Relaxed point defects in In4Li4Mg3Zn9S20 (P1)

Each is one defect in a periodic cell, named by the atoms that it adds and removes. Nearby atoms may have rearranged, and its site needn't be the most stable one. Unless it was free, the lattice is the bulk crystal's, which may come from another functional.

P in place of one S atom (In8Li8Mg6PS39Zn18, charge -1), loosely relaxed in r2SCAN+rVV10:
80
Lattice="-5.9082 -9.3305 -0.0025 -7.3597 4.6645 8.6566 -7.4163 4.6973 -8.7219" pbc="T T T"
Mg -10.325 -1.555 -6.961
In -7.415 2.955 -6.928
S -9.748 2.834 -6.108
S -12.557 -1.716 -5.983
Zn -13.357 0.369 -5.301
S -11.728 -5.624 -5.194
S -8.843 -0.906 -5.175
Zn -10.363 4.929 -5.242
Li -12.573 -3.533 -4.391
Li -9.616 1.184 -4.386
Zn -8.861 -2.551 -3.585
S -11.864 0.982 -3.581
S -8.874 5.519 -3.576
Zn -5.833 2.136 -3.475
Mg -15.524 -1.675 -2.762
Mg -5.186 -1.705 -2.71
S -8.076 1.997 -2.714
Mg -12.627 3.115 -2.67
Mg -8.18 -6.252 -2.619
S -10.999 -2.906 -2.65
In -11.93 -0.784 -1.908
S -11.843 7.402 -1.86
S -7.444 -1.95 -1.806
S -14.832 2.851 -1.771
Zn -8.808 4.043 -1.815
S -4.495 2.812 -1.723
In -18.396 0.286 -0.994
In -7.961 0.281 -0.992
S -10.999 3.798 -0.98
S -6.58 -5.52 -0.931
Zn -11.111 -4.487 -0.909
S -14.124 -0.953 -0.875
Zn -15.547 4.888 -0.944
S -3.808 -0.979 -0.846
S -13.3 -4.591 -0.084
Li -14.779 1.22 -0.052
Li -7.367 -3.487 0.037
S -10.346 0.012 -0.023
P -0.008 0.005 0.006
Li -4.422 1.184 0.014
Li -11.823 5.866 -0.024
S -9.625 -3.886 0.826
Zn -14.088 -2.577 0.82
S -14.059 5.444 0.802
In -6.65 -7.134 0.935
Zn -3.724 -2.58 0.862
S -16.94 0.928 0.891
S -6.634 0.921 0.942
In -11.127 2.296 0.928
S -16.222 -2.764 1.68
S -5.868 -2.769 1.731
Mg -7.336 3.119 1.749
In -10.349 -1.794 1.848
S -13.368 1.887 1.779
S -3.025 1.91 1.832
Zn -16.939 -0.739 2.531
S -12.682 -1.83 2.555
Zn -6.572 -0.76 2.582
Zn -14.082 3.975 2.626
Zn -9.637 -5.366 2.684
S -9.579 2.911 2.693
Zn -10.392 5.022 3.392
S -11.769 -5.557 3.521
S -8.749 -0.939 3.478
Zn -13.304 0.25 3.474
S -15.509 0.05 4.227
S -8.106 -4.58 4.289
Li -12.563 -3.477 4.334
S -5.159 0.057 4.258
Li -9.609 1.13 4.327
S -12.558 4.73 4.252
S -11.816 0.83 5.119
Zn -5.889 2.118 5.127
S -8.917 5.618 5.088
Zn -8.774 -2.524 5.225
S -10.986 -2.679 5.969
S -8.035 1.745 6.016
Zn -11.751 -0.658 6.887
In -8.903 3.898 6.86
S -10.321 0.059 8.607

P in place of one S atom (In8Li8Mg6PS39Zn18, charge +1), relaxed in r2SCAN+rVV10:
80
Lattice="-5.9082 -9.3305 -0.0025 -7.3597 4.6645 8.6566 -7.4163 4.6973 -8.7219" pbc="T T T"
Mg -10.356 -1.51 -6.946
In -7.374 2.974 -6.9
P -9.819 3.456 -6.518
S -12.601 -1.77 -5.98
Zn -13.351 0.367 -5.356
S -11.699 -5.583 -5.208
S -8.872 -0.821 -5.181
Zn -10.45 4.752 -4.668
Li -12.546 -3.543 -4.349
Li -9.632 1.208 -4.261
Zn -8.878 -2.505 -3.6
S -11.898 0.999 -3.611
Zn -5.823 2.169 -3.471
S -8.798 5.535 -3.41
Mg -5.258 -1.729 -2.857
Mg -15.479 -1.655 -2.689
S -8.057 2.028 -2.688
Mg -8.209 -6.228 -2.635
S -10.992 -2.889 -2.627
Mg -12.698 3.063 -2.568
In -11.917 -0.762 -1.905
S -7.452 -1.966 -1.815
S -11.802 7.385 -1.824
S -14.908 2.842 -1.706
S -4.495 2.822 -1.695
Zn -8.789 4.021 -1.676
In -18.17 0.322 -1.084
S -3.869 -0.974 -1.038
In -7.915 0.272 -0.991
S -11.013 3.785 -0.953
S -6.61 -5.627 -0.881
Zn -11.126 -4.483 -0.899
Zn -15.594 4.899 -0.916
S -14.097 -0.899 -0.833
Li -4.444 1.105 -0.062
S -13.273 -4.576 -0.011
S -3.005 -4.562 -0.032
Li -7.355 -3.522 0.027
S -10.321 0.052 -0.04
Li -14.787 1.238 0.023
Li -11.815 5.851 0.017
Zn -3.785 -2.494 0.726
Zn -14.071 -2.548 0.835
S -14.083 5.488 0.789
In -6.558 -7.28 0.907
S -9.616 -3.878 0.853
S -16.976 0.96 0.929
S -6.597 0.918 0.954
In -11.137 2.306 0.974
S -5.873 -2.766 1.702
S -16.205 -2.748 1.676
S -2.741 0.885 1.731
In -10.34 -1.708 1.812
S -13.382 1.917 1.82
Mg -7.361 3.089 1.758
Zn -16.904 -0.743 2.541
S -12.655 -1.826 2.555
Zn -6.562 -0.768 2.572
Zn -14.099 4.017 2.618
S -9.584 2.911 2.737
Zn -9.794 -4.922 2.879
Zn -10.395 5.037 3.377
S -8.73 -0.923 3.469
Zn -13.315 0.234 3.471
S -5.876 3.702 3.553
S -15.516 0.089 4.233
S -12.571 4.786 4.214
S -8.084 -4.583 4.32
Li -12.566 -3.488 4.301
Li -9.625 1.115 4.345
S -5.264 0.03 4.38
S -14.804 -3.668 5.062
S -11.832 0.784 5.124
Zn -8.764 -2.467 5.219
Zn -5.89 2.117 5.224
S -10.995 -2.663 5.931
S -8.041 1.743 6.04
In -8.978 3.88 6.718
Zn -11.775 -0.658 6.911
S -13.115 -4.739 8.482

P in place of one S atom (In8Li8Mg6PS39Zn18, charge +3), relaxed in r2SCAN+rVV10:
80
Lattice="-5.9082 -9.3305 -0.0025 -7.3597 4.6645 8.6566 -7.4163 4.6973 -8.7219" pbc="T T T"
S -7.454 4.589 -8.637
S -9.945 0.523 -8.351
Mg -10.323 -1.588 -6.968
In -7.241 2.644 -6.896
P -9.46 1.358 -6.419
S -12.525 -1.714 -6.024
S -8.691 -0.421 -5.482
Zn -13.401 0.332 -5.296
S -11.766 -5.603 -5.227
Zn -10.576 5.394 -4.979
Li -12.6 -3.521 -4.444
Li -9.728 0.989 -3.859
S -11.977 0.946 -3.558
S -8.865 5.541 -3.573
Zn -5.814 2.165 -3.483
Zn -8.92 -2.877 -3.143
Mg -5.203 -1.641 -2.793
S -11.106 -2.886 -2.653
Mg -15.49 -1.62 -2.733
S -8.038 2.037 -2.716
Mg -8.236 -6.276 -2.639
Mg -12.663 3.085 -2.624
S -11.843 7.397 -1.896
S -7.419 -1.87 -1.81
In -11.996 -0.757 -1.817
S -14.886 2.816 -1.751
Zn -8.797 4.054 -1.797
S -4.52 2.858 -1.734
In -18.338 0.222 -0.971
S -10.957 3.723 -1.024
Zn -15.205 4.927 -1.001
S -6.626 -5.56 -0.897
Zn -11.189 -4.482 -0.884
S -3.823 -0.868 -0.896
In -7.992 0.361 -0.943
S -14.174 -0.937 -0.806
S -13.342 -4.559 -0.064
Li -11.434 5.875 -0.128
Li -7.449 -3.464 0.01
S -10.35 0.008 -0.015
Li -14.8 1.221 -0.023
Li -4.492 1.269 -0.007
Zn -4.227 -2.577 0.478
S -13.613 5.412 0.59
S -9.653 -3.871 0.783
Zn -14.053 -2.546 0.883
S -16.978 0.926 0.926
In -11.088 2.299 0.936
In -6.674 -7.144 0.99
S -6.629 0.948 0.958
Mg -7.369 3.142 1.749
S -6.003 -2.772 1.75
S -16.165 -2.735 1.752
S -13.359 1.885 1.764
S -3.046 1.873 1.799
In -10.353 -1.793 1.853
Zn -13.773 4.041 2.447
Zn -9.645 -5.327 2.624
S -12.663 -1.806 2.612
Zn -16.956 -0.759 2.565
Zn -6.647 -0.706 2.571
S -9.583 2.902 2.736
Zn -10.314 5.021 3.41
S -11.748 -5.576 3.48
S -8.774 -0.937 3.496
Zn -13.276 0.285 3.45
S -15.508 0.098 4.233
S -12.502 4.794 4.224
S -8.133 -4.594 4.259
Li -12.52 -3.528 4.29
S -5.229 0.027 4.287
Li -9.608 1.112 4.325
S -14.747 -3.696 5.127
Zn -5.907 2.149 5.092
Zn -8.754 -2.529 5.188
S -11.814 0.855 5.151
S -10.988 -2.756 6.003
S -8.025 1.755 6.011
Zn -12.132 -0.9 6.482
In -8.923 3.867 6.788

P in place of one S atom (In8Li8Mg6PS39Zn18, charge +2, atomic moments summing to 0.5 μB), loosely relaxed in r2SCAN+rVV10:
80
Lattice="-5.9082 -9.3305 -0.0025 -7.3597 4.6645 8.6566 -7.4163 4.6973 -8.7219" pbc="T T T"
S -13.304 -4.617 -8.712
Mg -10.313 -1.496 -6.906
In -7.172 2.861 -6.902
S -9.486 2.786 -6.186
S -12.586 -1.657 -5.979
Zn -10.161 4.836 -5.401
S -11.667 -5.541 -5.178
S -8.809 -0.897 -5.144
Zn -13.418 0.334 -5.09
Li -12.626 -3.501 -4.357
S -5.183 0.096 -4.398
Li -9.566 1.181 -4.398
Zn -8.854 -2.552 -3.568
S -8.976 5.515 -3.591
S -11.786 0.854 -3.504
Zn -5.808 2.16 -3.482
S -8.062 2.043 -2.772
S -10.989 -2.957 -2.653
Mg -15.557 -1.684 -2.738
Mg -5.197 -1.677 -2.721
Mg -8.179 -6.23 -2.614
Mg -12.639 2.942 -2.65
S -7.431 -1.931 -1.773
In -11.943 -0.9 -1.826
S -14.858 2.873 -1.801
Zn -8.816 4.035 -1.829
S -11.89 7.442 -1.788
S -4.48 2.795 -1.719
In -8.055 0.31 -1.095
In -18.279 0.384 -0.956
S -11.021 3.781 -1.047
S -6.56 -5.507 -0.904
Zn -11.119 -4.522 -0.922
S -14.173 -0.938 -0.871
Zn -15.541 4.882 -0.902
S -3.803 -0.946 -0.828
S -13.317 -4.548 -0.125
Li -7.499 -3.518 -0.055
S -2.96 -4.581 -0.035
S -10.366 0.014 -0.009
Li -14.785 1.248 -0.046
Li -4.436 1.198 -0.006
Li -11.77 5.811 -0.024
S -9.643 -3.895 0.846
Zn -14.139 -2.563 0.81
Zn -3.547 -2.516 0.842
S -6.683 0.984 0.838
S -13.979 5.389 0.759
In -11.16 2.325 0.911
In -6.677 -7.053 0.968
S -16.946 0.975 0.957
S -16.25 -2.753 1.688
Mg -7.415 3.177 1.685
In -10.469 -1.808 1.795
S -13.38 1.889 1.779
S -3.032 1.867 1.805
P -5.393 -2.414 2.36
Zn -7.058 -0.478 2.467
S -12.752 -1.83 2.557
Zn -16.867 -0.73 2.576
Zn -9.615 -5.386 2.668
S -9.601 2.932 2.676
Zn -14.056 3.961 2.652
S -11.769 -5.602 3.447
Zn -10.391 5.039 3.396
S -8.942 -0.948 3.523
Zn -13.295 0.269 3.478
S -5.04 -0.785 3.698
S -8.177 -4.587 4.324
Li -12.556 -3.484 4.275
S -15.475 0.071 4.258
Li -9.662 1.21 4.321
S -14.782 -3.69 5.091
S -11.82 0.856 5.135
Zn -8.836 -2.545 5.266
Zn -6.073 2.618 5.349
S -11.053 -2.677 5.981
S -8.053 1.772 6.047
In -8.979 3.927 6.809
Zn -11.737 -0.614 6.887

P in place of one S atom (In16Li16Mg12PS79Zn36, atomic moments summing to 0.5 μB), relaxed in r2SCAN+rVV10:
160
Lattice="13.268 4.666 -8.6541 1.4515 -13.9949 -8.659 -1.5081 14.0278 -8.7194" pbc="T T T"
S 13.203 4.7 -26.014
In 13.215 2.886 -24.151
S 10.879 2.86 -23.442
Zn 10.259 4.938 -22.524
Li 11.006 1.196 -21.697
S 8.761 0.978 -20.899
S 11.746 5.528 -20.873
Mg 11.003 7.656 -20.051
S 12.55 1.997 -20.029
Mg 7.998 3.104 -19.973
In 8.689 -0.78 -19.212
S 13.192 -1.948 -19.125
S 5.785 2.835 -19.082
Zn 11.825 4.039 -19.12
S 8.761 7.397 -19.15
S 11.687 12.171 -19.075
S 14.057 -5.56 -18.263
In 2.315 0.304 -18.337
In 12.666 0.28 -18.305
S 9.636 3.786 -18.293
In 8.229 9.63 -18.338
Zn 9.508 -4.477 -18.222
S 6.501 -0.936 -18.155
Zn 5.09 4.864 -18.24
S 12.408 8.39 -18.18
Zn 10.986 14.202 -18.247
S 5.862 9.355 -17.352
Li 13.229 -3.507 -17.314
S 10.284 0.009 -17.331
Li 5.843 1.228 -17.34
Li 8.857 5.85 -17.327
Li 11.752 10.554 -17.345
S 10.997 -3.894 -16.489
Zn 6.547 -2.575 -16.478
S 6.62 5.436 -16.538
Zn 12.469 6.758 -16.492
S 3.653 0.922 -16.402
In 9.511 2.293 -16.376
S 9.567 10.26 -16.405
In 13.933 -7.046 -16.341
Mg 7.384 -6.214 -15.569
S 4.417 -2.774 -15.605
Mg 2.942 3.118 -15.615
Mg 13.297 3.115 -15.576
S 10.342 6.561 -15.618
Mg 8.861 12.456 -15.603
S 11.689 -7.444 -15.489
In 10.288 -1.797 -15.463
S 7.267 1.889 -15.523
In 5.869 7.507 -15.462
P 3.456 7.645 -14.905
Zn 3.71 -0.757 -14.765
Zn 9.64 8.578 -14.771
S 7.954 -1.83 -14.747
Zn 6.589 3.978 -14.691
S 5.149 -6.425 -14.606
Zn 10.986 -5.365 -14.637
S 0.71 2.925 -14.639
S 11.062 2.905 -14.609
S 6.627 12.252 -14.634
Zn -0.118 5.026 -13.963
Zn 4.343 -4.323 -13.903
S 1.543 -0.932 -13.854
S 4.448 3.779 -13.857
Zn 10.257 5.01 -13.92
S 7.488 8.399 -13.855
Zn 5.819 14.356 -13.945
S 8.863 -5.57 -13.792
S 11.878 -0.943 -13.82
Zn 7.338 0.25 -13.836
Zn 2.889 9.623 -13.803
S 10.344 13.11 -13.831
S 9.558 -9.281 -13.051
S 2.174 -4.585 -13.052
S 5.125 0.064 -13.083
S 8.089 4.749 -13.055
S 11.044 9.398 -13.081
Li 5.126 -8.202 -12.972
S 12.506 -4.598 -13.018
Li 8.073 -3.489 -13
Li 0.687 1.139 -13.014
Li 11.028 1.127 -12.975
Li 6.599 10.46 -13.013
Li 3.653 5.773 -12.946
S 1.389 5.663 -12.266
S 2.913 -8.486 -12.19
Zn 8.839 -7.218 -12.199
S 5.83 -3.71 -12.196
S 8.817 0.844 -12.181
Zn 4.414 2.133 -12.248
S 11.742 5.63 -12.21
S 4.391 10.233 -12.18
Zn 10.315 11.461 -12.241
Zn 1.518 -2.523 -12.126
Zn 11.851 -2.534 -12.094
Zn 7.443 6.818 -12.134
Mg 2.175 -6.36 -11.361
Mg 8.087 2.976 -11.364
S 5.194 6.688 -11.38
Mg 3.644 12.354 -11.372
S 6.707 -7.579 -11.259
S 9.618 -2.678 -11.34
Mg 5.075 -1.578 -11.28
S 2.278 1.782 -11.313
S 12.603 1.766 -11.259
Mg 0.625 7.789 -11.317
Mg 10.974 7.754 -11.289
S 8.181 11.099 -11.302
In 1.33 3.899 -10.569
Zn 2.974 -9.992 -10.455
In 5.766 -5.464 -10.499
S 5.833 2.728 -10.472
In 11.662 3.882 -10.515
Zn 4.451 8.728 -10.451
S 1.393 12.069 -10.489
S 2.861 -1.843 -10.386
Zn 8.888 -0.641 -10.424
S 8.767 7.486 -10.38
In 5.309 4.959 -9.654
S 6.699 -0.891 -9.591
Zn 2.162 0.194 -9.57
S 2.262 8.459 -9.634
S 3.564 -5.648 -9.469
S 9.469 3.706 -9.477
S 4.393 -9.311 -8.733
S -0.022 0.081 -8.745
S 10.31 0.063 -8.701
S 2.923 4.688 -8.688
S 5.875 9.408 -8.729
Li 1.473 10.521 -8.66
Li 2.922 -3.467 -8.647
Li 5.91 1.177 -8.636
Li 8.824 5.871 -8.648
S -0.779 10.124 -7.865
Zn 3.574 -7.339 -7.797
S 3.658 0.783 -7.839
Zn 9.529 2.073 -7.792
S 0.727 -3.753 -7.716
In 6.581 -2.396 -7.677
S 6.633 5.583 -7.714
In 2.146 6.968 -7.714
S 1.427 -7.465 -6.948
S 7.398 1.883 -6.923
S -0.101 6.567 -6.872
S 4.331 -2.778 -6.818
In 2.937 2.876 -6.815
Zn 0.783 -5.434 -6.078
S 0.602 2.851 -6.109
Zn 6.694 3.898 -6.076
Zn 3.635 -0.689 -5.984
Zn -0.797 8.647 -6.016
S 4.525 3.726 -5.168
Zn -0.019 4.927 -5.185
S 1.507 -0.893 -5.148
S 2.166 -4.59 -4.379
S 5.158 0.075 -4.367
Li 0.712 1.185 -4.367
Zn 1.465 -2.527 -3.54
Zn 4.497 2.133 -3.441
S 2.258 1.969 -2.701
